Relaxed surfaces of Ge3Nb3O14 (P-1)

Miller indices refer to the conventional cell with roughly a = 7.4 Å, b = 12.9 Å, c = 4.5 Å, alpha = 89.6°, beta = 91.2°, gamma = 89.8°. A slab's termination, or an adsorbate's site, needn't be the most stable one. Unless it was free, the lattice is the bulk crystal's, which may come from another functional.

A (010) slab (24 Ge, 24 Nb and 112 O atoms), relaxed in r2SCAN:
160
Lattice="9.2608 0 0 -0.2827 14.7879 0 0 0 27.4093" pbc="T T F"
O 1.225 5.681 6.021
O 5.85 5.684 6.021
O 1.078 13.08 6.021
O 5.712 13.076 6.021
O 3.423 3.922 6.556
O 8.046 3.921 6.556
O 3.273 11.315 6.556
O 7.911 11.315 6.555
O 0.555 1.192 7.134
O 5.179 1.188 7.135
O 0.409 8.581 7.136
O 5.041 8.586 7.135
Ge 4.381 2.793 7.426
Ge 9.008 2.797 7.427
Nb 2.203 5.291 7.361
Nb 6.825 5.287 7.364
Ge 4.236 10.192 7.429
Ge 8.867 10.186 7.426
Nb 2.051 12.679 7.364
Nb 6.692 12.685 7.361
O 8.094 6.749 7.544
O 3.467 6.758 7.538
O 3.321 14.14 7.547
O 7.956 14.151 7.536
O 1.127 3.625 8.133
O 5.755 3.627 8.137
O 0.982 11.019 8.136
O 5.616 11.018 8.134
O 3.336 1.969 8.587
O 7.97 1.965 8.588
O 3.196 9.361 8.589
O 7.824 9.361 8.587
Ge 0 0.241 8.716
Ge 4.636 0.24 8.713
Ge -0.137 7.632 8.715
Ge 4.489 7.633 8.717
O 1.156 6.36 8.924
O 5.784 6.361 8.925
O 1.012 13.755 8.923
O 5.645 13.755 8.923
O 3.085 4.629 9.436
O 7.715 4.629 9.436
O 2.942 12.023 9.434
O 7.574 12.023 9.435
O 0.913 1.397 9.964
O 5.542 1.399 9.964
Nb 2.211 2.92 9.963
Nb 6.839 2.922 9.964
O 0.769 8.792 9.964
O 5.401 8.792 9.964
Nb 2.065 10.314 9.966
Nb 6.697 10.314 9.963
O 3.465 7.289 10.254
O 8.097 7.287 10.252
O 3.326 14.681 10.251
O 7.956 14.682 10.253
Nb 2.15 5.772 10.787
Nb 6.781 5.774 10.789
Nb 2.013 13.169 10.786
Nb 6.641 13.166 10.786
O 1.138 4.166 10.933
O 5.77 4.165 10.935
O 0.998 11.56 10.934
O 5.628 11.56 10.933
O 3.39 2.375 11.245
O 8.021 2.376 11.244
O 3.248 9.77 11.245
O 7.878 9.769 11.244
Ge 4.525 0.999 11.537
Ge 9.155 1 11.538
Ge 4.381 8.393 11.539
Ge 9.011 8.393 11.539
O 0.796 6.819 11.883
O 5.426 6.819 11.882
O 0.655 14.212 11.881
O 5.286 14.213 11.882
O 3.236 5.388 12.228
O 7.867 5.387 12.228
O 3.097 12.781 12.227
O 7.726 12.781 12.227
O 1.056 1.826 12.679
O 5.685 1.827 12.68
O 0.911 9.222 12.68
O 5.543 9.221 12.68
O 3.495 0.394 13.025
O 8.126 0.395 13.025
O 3.352 7.79 13.026
O 7.983 7.789 13.026
Ge 4.396 6.214 13.369
Ge 9.028 6.216 13.37
Ge 4.258 13.609 13.369
Ge 8.888 13.608 13.368
O 0.901 4.839 13.662
O 5.531 4.838 13.661
O 0.761 12.232 13.662
O 5.391 12.232 13.661
O 3.153 3.047 13.974
O 7.782 3.048 13.973
O 3.01 10.442 13.973
O 7.642 10.441 13.975
Nb 2.142 1.441 14.119
Nb 6.77 1.44 14.119
Nb 1.996 8.834 14.12
Nb 6.627 8.835 14.121
O 0.682 7.321 14.657
O 5.313 7.32 14.655
O 0.542 14.714 14.654
O 5.172 14.715 14.656
Nb 2.081 4.292 14.944
Nb 6.713 4.294 14.942
O 3.379 5.816 14.943
O 8.01 5.816 14.944
Nb 1.943 11.688 14.942
Nb 6.572 11.688 14.943
O 3.24 13.209 14.943
O 7.868 13.21 14.943
O 1.207 2.585 15.472
O 5.839 2.585 15.473
O 1.066 9.98 15.472
O 5.696 9.979 15.473
O 3.136 0.853 15.983
O 7.769 0.854 15.983
O 2.995 8.248 15.984
O 7.625 8.249 15.985
Ge 4.287 6.973 16.192
Ge 8.916 6.975 16.195
Ge 4.145 14.369 16.194
Ge 8.779 14.368 16.191
O 0.958 5.245 16.319
O 5.586 5.244 16.318
O 0.814 12.64 16.318
O 5.447 12.637 16.319
O 3.167 3.587 16.774
O 7.801 3.587 16.772
O 3.028 10.98 16.772
O 7.656 10.983 16.775
O 0.827 0.461 17.366
O 5.461 0.473 17.358
O 0.688 7.865 17.359
O 5.316 7.858 17.363
Nb 2.093 1.928 17.546
Nb 6.731 1.934 17.543
Ge 4.544 4.419 17.48
Ge 9.174 4.424 17.482
Nb 1.959 9.327 17.544
Nb 6.582 9.324 17.546
Ge 4.402 11.817 17.482
Ge 9.034 11.814 17.481
O 3.742 6.025 17.77
O 8.375 6.028 17.771
O 3.605 13.422 17.771
O 8.23 13.42 17.771
O 0.87 3.293 18.352
O 5.507 3.294 18.351
O 0.735 10.689 18.352
O 5.359 10.688 18.352
O 3.069 1.534 18.887
O 7.704 1.529 18.887
O 2.932 8.923 18.887
O 7.557 8.927 18.888

A (010) slab with H added as an adsorbate (24 Ge, 1 H, 24 Nb and 112 O atoms, net moment 1 μB), relaxed in r2SCAN with the first 48 atoms held:
161
Lattice="9.2608 0 0 -0.2827 14.7879 0 0 0 27.4093" pbc="T T F"
O 1.225 5.681 6.021
O 5.85 5.684 6.021
O 1.078 13.08 6.021
O 5.712 13.076 6.021
O 3.423 3.922 6.556
O 8.046 3.921 6.556
O 3.273 11.315 6.556
O 7.911 11.315 6.555
O 0.555 1.192 7.134
O 5.179 1.188 7.135
O 0.409 8.581 7.136
O 5.041 8.586 7.135
Ge 4.381 2.793 7.426
Ge 9.008 2.797 7.427
Nb 2.203 5.291 7.361
Nb 6.825 5.287 7.364
Ge 4.236 10.192 7.429
Ge 8.867 10.186 7.426
Nb 2.051 12.679 7.364
Nb 6.692 12.685 7.361
O 8.094 6.749 7.544
O 3.467 6.758 7.538
O 3.321 14.14 7.547
O 7.956 14.151 7.536
O 1.127 3.625 8.133
O 5.755 3.627 8.137
O 0.982 11.019 8.136
O 5.616 11.018 8.134
O 3.336 1.969 8.587
O 7.97 1.965 8.588
O 3.196 9.361 8.589
O 7.824 9.361 8.587
Ge 0 0.241 8.716
Ge 4.636 0.24 8.713
Ge -0.137 7.632 8.715
Ge 4.489 7.633 8.717
O 1.156 6.36 8.924
O 5.784 6.361 8.925
O 1.012 13.755 8.923
O 5.645 13.755 8.923
O 3.085 4.629 9.436
O 7.715 4.629 9.436
O 2.942 12.023 9.434
O 7.574 12.023 9.435
Nb 2.211 2.92 9.963
Nb 6.839 2.922 9.964
Nb 2.065 10.314 9.966
Nb 6.697 10.314 9.963
O 0.915 1.396 9.963
O 5.544 1.398 9.96
O 0.77 8.792 9.964
O 5.399 8.793 9.966
O 3.463 7.288 10.253
O 8.097 7.289 10.253
O 3.327 14.681 10.252
O 7.956 14.68 10.253
Nb 2.147 5.772 10.786
Nb 6.781 5.776 10.787
Nb 2.012 13.169 10.787
Nb 6.64 13.167 10.785
O 1.137 4.165 10.932
O 5.772 4.166 10.937
O 0.998 11.561 10.933
O 5.628 11.557 10.936
O 3.391 2.374 11.244
O 8.025 2.374 11.241
O 3.248 9.773 11.246
O 7.876 9.769 11.247
Ge 4.528 1 11.536
Ge 9.159 0.996 11.536
Ge 4.377 8.394 11.538
Ge 9.011 8.394 11.54
O 0.792 6.818 11.884
O 5.426 6.823 11.879
O 0.655 14.207 11.881
O 5.284 14.206 11.878
O 3.234 5.385 12.225
O 7.865 5.398 12.23
O 3.093 12.779 12.232
O 7.72 12.78 12.229
O 1.06 1.82 12.682
O 5.693 1.827 12.668
O 0.91 9.221 12.678
O 5.54 9.223 12.687
O 3.5 0.394 13.024
O 8.131 0.395 13.022
O 3.353 7.79 13.023
O 7.977 7.8 13.035
Ge 4.392 6.218 13.364
Ge 9.03 6.215 13.374
Ge 4.255 13.61 13.368
Ge 8.882 13.6 13.369
O 0.9 4.832 13.664
O 5.532 4.853 13.665
O 0.757 12.228 13.662
O 5.377 12.233 13.695
O 3.153 3.037 13.975
O 7.788 3.075 13.958
O 3.007 10.446 13.971
O 7.614 10.469 13.984
Nb 2.143 1.427 14.122
Nb 6.793 1.462 14.109
Nb 1.993 8.843 14.126
Nb 6.619 8.831 14.124
O 5.201 14.714 14.625
O 0.682 7.316 14.652
O 5.311 7.33 14.655
O 0.541 14.703 14.651
Nb 2.086 4.286 14.941
Nb 6.708 4.298 14.949
O 3.377 5.811 14.938
O 8.01 5.823 14.949
Nb 1.948 11.699 14.945
Nb 6.557 11.678 14.973
O 3.235 13.228 14.963
O 7.855 13.204 14.954
O 1.216 2.567 15.477
O 5.834 2.6 15.451
O 1.056 9.978 15.461
O 5.679 9.984 15.491
O 7.769 0.868 15.949
O 3.161 0.831 15.99
O 2.984 8.233 15.975
O 7.621 8.253 15.988
Ge 4.282 6.968 16.191
Ge 8.919 6.974 16.189
Ge 4.239 14.39 16.173
Ge 8.76 14.381 16.181
O 0.959 5.231 16.319
O 5.569 5.265 16.322
O 0.806 12.624 16.314
O 5.339 12.689 16.372
O 3.172 3.577 16.773
O 7.787 3.603 16.766
O 3.011 10.949 16.755
O 7.613 11.007 16.793
O 5.464 0.441 17.403
O 0.825 0.453 17.35
O 0.677 7.826 17.377
O 5.298 7.845 17.378
Nb 2.106 1.898 17.534
Nb 6.693 1.907 17.542
Ge -0.077 4.39 17.472
Ge 4.543 4.417 17.486
Nb 1.93 9.302 17.536
Ge 4.355 11.755 17.513
Ge 9.023 11.811 17.474
Nb 6.57 9.295 17.553
O 3.716 6.016 17.775
O 8.371 6.001 17.776
O 8.228 13.425 17.767
O 3.468 13.29 17.948
O 0.893 3.27 18.341
O 0.705 10.673 18.345
O 5.492 3.302 18.369
O 5.357 10.665 18.373
H 3.83 13.852 18.652
O 3.056 1.418 18.875
O 7.688 1.52 18.859
O 2.917 8.941 18.876
O 7.551 8.899 18.89

A (010) slab with H added as an adsorbate (24 Ge, 1 H, 24 Nb and 112 O atoms, net moment 1 μB), relaxed in r2SCAN with the first 48 atoms held:
161
Lattice="9.2608 0 0 -0.2827 14.7879 0 0 0 27.4093" pbc="T T F"
O 1.225 5.681 6.021
O 5.85 5.684 6.021
O 1.078 13.08 6.021
O 5.712 13.076 6.021
O 3.423 3.922 6.556
O 8.046 3.921 6.556
O 3.273 11.315 6.556
O 7.911 11.315 6.555
O 0.555 1.192 7.134
O 5.179 1.188 7.135
O 0.409 8.581 7.136
O 5.041 8.586 7.135
Ge 4.381 2.793 7.426
Ge 9.008 2.797 7.427
Nb 2.203 5.291 7.361
Nb 6.825 5.287 7.364
Ge 4.236 10.192 7.429
Ge 8.867 10.186 7.426
Nb 2.051 12.679 7.364
Nb 6.692 12.685 7.361
O 8.094 6.749 7.544
O 3.467 6.758 7.538
O 3.321 14.14 7.547
O 7.956 14.151 7.536
O 1.127 3.625 8.133
O 5.755 3.627 8.137
O 0.982 11.019 8.136
O 5.616 11.018 8.134
O 3.336 1.969 8.587
O 7.97 1.965 8.588
O 3.196 9.361 8.589
O 7.824 9.361 8.587
Ge 0 0.241 8.716
Ge 4.636 0.24 8.713
Ge -0.137 7.632 8.715
Ge 4.489 7.633 8.717
O 1.156 6.36 8.924
O 5.784 6.361 8.925
O 1.012 13.755 8.923
O 5.645 13.755 8.923
O 3.085 4.629 9.436
O 7.715 4.629 9.436
O 2.942 12.023 9.434
O 7.574 12.023 9.435
Nb 2.211 2.92 9.963
Nb 6.839 2.922 9.964
Nb 2.065 10.314 9.966
Nb 6.697 10.314 9.963
O 0.912 1.397 9.961
O 5.544 1.4 9.96
O 0.768 8.793 9.967
O 5.401 8.79 9.969
O 3.468 7.286 10.254
O 8.095 7.286 10.253
O 3.328 14.683 10.25
O 7.956 14.681 10.254
Nb 2.148 5.771 10.791
Nb 6.778 5.774 10.79
Nb 2.016 13.169 10.785
Nb 6.647 13.166 10.786
O 1.137 4.163 10.932
O 5.768 4.165 10.934
O 1 11.561 10.935
O 5.63 11.561 10.933
O 3.393 2.378 11.243
O 8.021 2.378 11.245
O 3.247 9.764 11.245
O 7.873 9.766 11.247
Ge 4.528 1.004 11.535
Ge 9.154 1.002 11.536
Ge 4.381 8.387 11.539
Ge 9.007 8.39 11.545
O 0.791 6.816 11.887
O 5.426 6.82 11.9
O 0.659 14.213 11.879
O 5.294 14.219 11.871
O 3.238 5.388 12.223
O 7.861 5.386 12.227
O 3.105 12.779 12.222
O 7.73 12.78 12.233
O 1.058 1.825 12.67
O 5.688 1.833 12.677
O 0.91 9.215 12.686
O 5.532 9.217 12.696
O 3.502 0.392 13.018
O 8.127 0.401 13.026
O 3.354 7.784 13.029
O 7.973 7.785 13.032
Ge 4.385 6.216 13.388
Ge 9.018 6.211 13.375
Ge 4.274 13.61 13.355
Ge 8.899 13.613 13.365
O 5.407 12.226 13.631
O 0.89 4.836 13.664
O 5.529 4.851 13.678
O 0.768 12.23 13.658
O 3.142 3.047 13.955
O 7.774 3.07 13.989
O 3.017 10.423 13.962
O 7.659 10.411 13.973
Nb 2.142 1.434 14.112
Nb 6.779 1.46 14.117
Nb 2.001 8.822 14.122
Nb 6.605 8.82 14.134
O 5.186 14.711 14.643
O 0.674 7.319 14.659
O 5.295 7.329 14.717
O 0.54 14.717 14.653
Nb 2.075 4.279 14.94
O 3.364 5.799 14.926
Nb 1.965 11.689 14.927
Nb 6.603 11.696 14.899
O 3.268 13.195 14.926
O 7.887 13.218 14.943
Nb 6.689 4.304 14.975
O 7.999 5.818 14.954
O 1.194 2.566 15.457
O 5.825 2.592 15.477
O 1.09 9.972 15.491
O 5.726 10 15.474
O 3.136 0.828 15.963
O 7.751 0.875 15.983
O 2.993 8.231 15.971
O 7.61 8.216 16.029
Ge 8.938 6.95 16.202
Ge 4.159 14.363 16.175
Ge 8.755 14.404 16.185
O 0.926 5.24 16.314
Ge 4.264 6.928 16.254
O 0.891 12.644 16.312
O 5.491 12.623 16.295
O 5.573 5.264 16.353
O 3.168 3.519 16.725
O 3.067 10.961 16.742
O 7.752 11.008 16.748
O 7.778 3.6 16.801
O 0.82 0.489 17.351
O 5.454 0.456 17.358
O 0.689 7.854 17.369
Ge 4.446 11.788 17.443
Nb 2.122 1.924 17.527
Ge -0.079 4.397 17.494
Ge 4.459 4.45 17.493
O 5.258 7.952 17.479
Nb 1.956 9.311 17.503
Nb 6.738 9.409 17.518
Ge -0.147 11.855 17.484
Nb 6.674 1.954 17.561
O 3.621 5.986 17.71
O 3.631 13.39 17.742
O 8.377 6.008 17.806
O 8.281 13.437 17.759
H 4.604 8.112 18.207
O 5.442 3.307 18.341
O 0.801 10.704 18.349
O 5.425 10.688 18.332
O 0.892 3.278 18.353
O 3.069 8.858 18.744
O 3.081 1.499 18.878
O 7.656 1.561 18.9
O 7.639 9.012 18.894

A (010) slab with H added as an adsorbate (24 Ge, 1 H, 24 Nb and 112 O atoms, net moment 1 μB), relaxed in r2SCAN with the first 48 atoms held:
161
Lattice="9.2608 0 0 -0.2827 14.7879 0 0 0 27.4093" pbc="T T F"
O 1.225 5.681 6.021
O 5.85 5.684 6.021
O 1.078 13.08 6.021
O 5.712 13.076 6.021
O 3.423 3.922 6.556
O 8.046 3.921 6.556
O 3.273 11.315 6.556
O 7.911 11.315 6.555
O 0.555 1.192 7.134
O 5.179 1.188 7.135
O 0.409 8.581 7.136
O 5.041 8.586 7.135
Ge 4.381 2.793 7.426
Ge 9.008 2.797 7.427
Nb 2.203 5.291 7.361
Nb 6.825 5.287 7.364
Ge 4.236 10.192 7.429
Ge 8.867 10.186 7.426
Nb 2.051 12.679 7.364
Nb 6.692 12.685 7.361
O 8.094 6.749 7.544
O 3.467 6.758 7.538
O 3.321 14.14 7.547
O 7.956 14.151 7.536
O 1.127 3.625 8.133
O 5.755 3.627 8.137
O 0.982 11.019 8.136
O 5.616 11.018 8.134
O 3.336 1.969 8.587
O 7.97 1.965 8.588
O 3.196 9.361 8.589
O 7.824 9.361 8.587
Ge 0 0.241 8.716
Ge 4.636 0.24 8.713
Ge -0.137 7.632 8.715
Ge 4.489 7.633 8.717
O 1.156 6.36 8.924
O 5.784 6.361 8.925
O 1.012 13.755 8.923
O 5.645 13.755 8.923
O 3.085 4.629 9.436
O 7.715 4.629 9.436
O 2.942 12.023 9.434
O 7.574 12.023 9.435
Nb 2.211 2.92 9.963
Nb 6.839 2.922 9.964
Nb 2.065 10.314 9.966
Nb 6.697 10.314 9.963
O 0.913 1.397 9.964
O 5.542 1.399 9.961
O 0.771 8.792 9.968
O 5.4 8.791 9.965
O 3.465 7.287 10.255
O 8.099 7.287 10.253
O 3.326 14.682 10.251
O 7.956 14.681 10.252
Nb 2.145 5.772 10.79
Nb 6.786 5.773 10.791
Nb 2.012 13.169 10.785
Nb 6.643 13.167 10.785
O 1.136 4.165 10.932
O 5.772 4.165 10.936
O 0.999 11.56 10.935
O 5.627 11.559 10.931
O 3.39 2.379 11.247
O 8.022 2.376 11.242
O 3.243 9.764 11.248
O 7.878 9.766 11.245
Ge 4.522 1.002 11.534
Ge 9.154 1 11.539
Ge 4.382 8.39 11.536
Ge 9.013 8.39 11.542
O 0.797 6.82 11.893
O 5.424 6.817 11.886
O 0.657 14.213 11.879
O 5.286 14.214 11.878
O 3.235 5.385 12.227
O 7.871 5.394 12.226
O 3.093 12.782 12.231
O 7.727 12.777 12.224
O 1.054 1.832 12.679
O 5.684 1.824 12.673
O 0.905 9.21 12.702
O 5.537 9.22 12.68
O 3.494 0.399 13.023
O 8.127 0.392 13.02
O 3.349 7.783 13.03
O 7.98 7.789 13.028
Ge 4.403 6.198 13.369
Ge 9.02 6.223 13.394
Ge 4.26 13.618 13.362
Ge 8.892 13.605 13.364
O 0.9 4.845 13.665
O 5.535 4.829 13.664
O 0.761 12.221 13.656
O 5.38 12.231 13.654
O 7.775 3.045 13.953
O 3.151 3.055 13.992
O 2.98 10.424 13.973
O 7.646 10.437 13.972
Nb 6.765 1.437 14.116
Nb 2.142 1.457 14.119
Nb 2.003 8.787 14.124
Nb 6.628 8.835 14.117
O 5.322 7.315 14.649
O 0.547 14.708 14.648
O 0.666 7.324 14.693
O 5.165 14.713 14.656
Nb 6.725 4.283 14.943
O 3.381 5.816 14.944
O 8.006 5.804 14.938
Nb 1.969 11.711 14.928
Nb 6.569 11.689 14.929
O 3.236 13.22 14.941
O 7.87 13.202 14.929
Nb 2.063 4.309 14.962
O 1.205 2.588 15.478
O 5.828 2.573 15.46
O 1.103 9.963 15.548
O 5.693 9.98 15.462
O 7.768 0.84 15.965
O 3.13 0.863 15.998
O 3.014 8.245 15.954
O 7.604 8.238 15.992
Ge 4.308 6.975 16.182
Ge 4.144 14.383 16.202
Ge 8.776 14.364 16.18
O 0.97 5.23 16.344
O 5.572 5.26 16.313
Ge 8.888 6.957 16.276
O 0.809 12.619 16.299
O 5.465 12.639 16.312
O 7.804 3.521 16.725
O 3.038 11.011 16.741
O 3.172 3.599 16.796
O 7.661 10.97 16.762
O 0.872 0.451 17.329
O 0.696 7.961 17.331
O 5.459 0.481 17.364
O 5.263 7.87 17.416
Nb 1.845 9.371 17.426
Nb 6.755 1.921 17.529
Ge 4.572 4.406 17.483
Ge 9.103 4.448 17.484
Nb 6.606 9.311 17.518
Ge 4.417 11.815 17.466
Ge 9.002 11.85 17.469
Nb 2.078 1.977 17.565
O 8.282 5.985 17.713
O 3.751 6.015 17.799
O 3.617 13.419 17.765
O 8.228 13.445 17.753
O 0.825 3.303 18.338
O 0.727 10.706 18.32
O 5.357 10.668 18.336
O 5.534 3.289 18.355
H 3.896 8.493 18.828
O 3.015 8.886 18.769
O 7.734 1.509 18.869
O 3.04 1.582 18.917
O 7.558 8.931 18.879

A (010) slab (24 Ge, 24 Nb and 112 O atoms), relaxed in r2SCAN with the first 48 atoms held:
160
Lattice="9.2608 0 0 -0.2827 14.7879 0 0 0 27.4093" pbc="T T F"
O 1.225 5.681 6.021
O 5.85 5.684 6.021
O 1.078 13.08 6.021
O 5.712 13.076 6.021
O 3.423 3.922 6.556
O 8.046 3.921 6.556
O 3.273 11.315 6.556
O 7.911 11.315 6.555
O 0.555 1.192 7.134
O 5.179 1.188 7.135
O 0.409 8.581 7.136
O 5.041 8.586 7.135
Ge 4.381 2.793 7.426
Ge 9.008 2.797 7.427
Nb 2.203 5.291 7.361
Nb 6.825 5.287 7.364
Ge 4.236 10.192 7.429
Ge 8.867 10.186 7.426
Nb 2.051 12.679 7.364
Nb 6.692 12.685 7.361
O 8.094 6.749 7.544
O 3.467 6.758 7.538
O 3.321 14.14 7.547
O 7.956 14.151 7.536
O 1.127 3.625 8.133
O 5.755 3.627 8.137
O 0.982 11.019 8.136
O 5.616 11.018 8.134
O 3.336 1.969 8.587
O 7.97 1.965 8.588
O 3.196 9.361 8.589
O 7.824 9.361 8.587
Ge 0 0.241 8.716
Ge 4.636 0.24 8.713
Ge -0.137 7.632 8.715
Ge 4.489 7.633 8.717
O 1.156 6.36 8.924
O 5.784 6.361 8.925
O 1.012 13.755 8.923
O 5.645 13.755 8.923
O 3.085 4.629 9.436
O 7.715 4.629 9.436
O 2.942 12.023 9.434
O 7.574 12.023 9.435
Nb 2.211 2.92 9.963
Nb 6.839 2.922 9.964
Nb 2.065 10.314 9.966
Nb 6.697 10.314 9.963
O 0.912 1.398 9.964
O 5.542 1.398 9.962
O 0.77 8.792 9.968
O 5.401 8.792 9.965
O 3.465 7.288 10.254
O 8.1 7.287 10.253
O 3.326 14.681 10.252
O 7.954 14.681 10.251
Nb 2.145 5.773 10.789
Nb 6.789 5.772 10.792
Nb 2.011 13.169 10.787
Nb 6.64 13.167 10.784
O 1.137 4.166 10.932
O 5.773 4.165 10.937
O 0.999 11.56 10.935
O 5.626 11.558 10.93
O 3.39 2.378 11.246
O 8.021 2.376 11.242
O 3.246 9.765 11.247
O 7.876 9.765 11.246
Ge 4.523 1.002 11.536
Ge 9.152 0.999 11.538
Ge 4.386 8.391 11.536
Ge 9.011 8.389 11.541
O 0.799 6.822 11.897
O 5.427 6.819 11.881
O 0.655 14.212 11.877
O 5.284 14.212 11.882
O 3.237 5.385 12.223
O 7.874 5.397 12.229
O 3.092 12.783 12.233
O 7.723 12.776 12.222
O 1.051 1.832 12.677
O 5.683 1.824 12.674
O 0.904 9.216 12.694
O 5.543 9.22 12.685
O 3.491 0.399 13.024
O 8.124 0.39 13.019
O 3.353 7.784 13.026
O 7.985 7.791 13.033
Ge 4.408 6.195 13.364
Ge 9.021 6.227 13.399
Ge 4.26 13.618 13.366
Ge 8.883 13.606 13.363
O 0.752 12.222 13.647
O 5.541 4.825 13.652
O 0.901 4.851 13.672
O 5.378 12.228 13.665
O 7.779 3.041 13.958
O 3.147 3.054 13.987
O 2.98 10.429 13.963
O 7.647 10.436 13.988
Nb 6.765 1.439 14.12
Nb 2.137 1.454 14.117
Nb 2.007 8.795 14.112
Nb 6.628 8.833 14.124
O 5.328 7.306 14.643
O 0.542 14.707 14.648
O 0.673 7.333 14.703
O 5.16 14.711 14.661
Nb 6.726 4.291 14.94
O 3.382 5.814 14.935
O 8.007 5.812 14.945
Nb 1.961 11.716 14.918
Nb 6.562 11.685 14.944
O 3.231 13.223 14.941
O 7.862 13.2 14.931
Nb 2.064 4.303 14.965
O 1.199 2.589 15.475
O 5.833 2.571 15.461
O 1.1 9.969 15.535
O 5.691 9.968 15.471
O 3.027 8.256 15.941
O 7.766 0.841 15.97
O 3.123 0.869 15.994
O 7.644 8.255 16.018
Ge 4.299 6.965 16.176
Ge 4.133 14.392 16.204
Ge 8.772 14.362 16.182
O 0.967 5.243 16.346
O 5.572 5.227 16.3
Ge 8.912 6.956 16.287
O 0.794 12.612 16.288
O 5.467 12.638 16.328
O 7.809 3.53 16.73
O 3.037 11.022 16.717
O 3.166 3.594 16.794
O 7.628 10.974 16.797
O 0.869 0.449 17.33
O 5.455 0.502 17.355
O 5.343 7.811 17.356
O 0.754 7.947 17.374
Nb 1.892 9.373 17.41
Nb 6.751 1.943 17.53
Ge 4.555 4.42 17.488
Ge 9.109 4.453 17.491
Nb 6.581 9.301 17.545
Ge 4.393 11.837 17.47
Ge 9 11.838 17.469
Nb 2.076 1.976 17.566
O 8.304 5.999 17.732
O 3.748 6.031 17.77
O 3.604 13.438 17.759
O 8.235 13.441 17.759
O 0.826 3.305 18.343
O 5.274 10.643 18.346
O 0.737 10.694 18.297
O 5.524 3.299 18.354
O 3.16 9.054 18.764
O 7.728 1.518 18.872
O 3.04 1.579 18.916
O 7.543 8.946 18.905
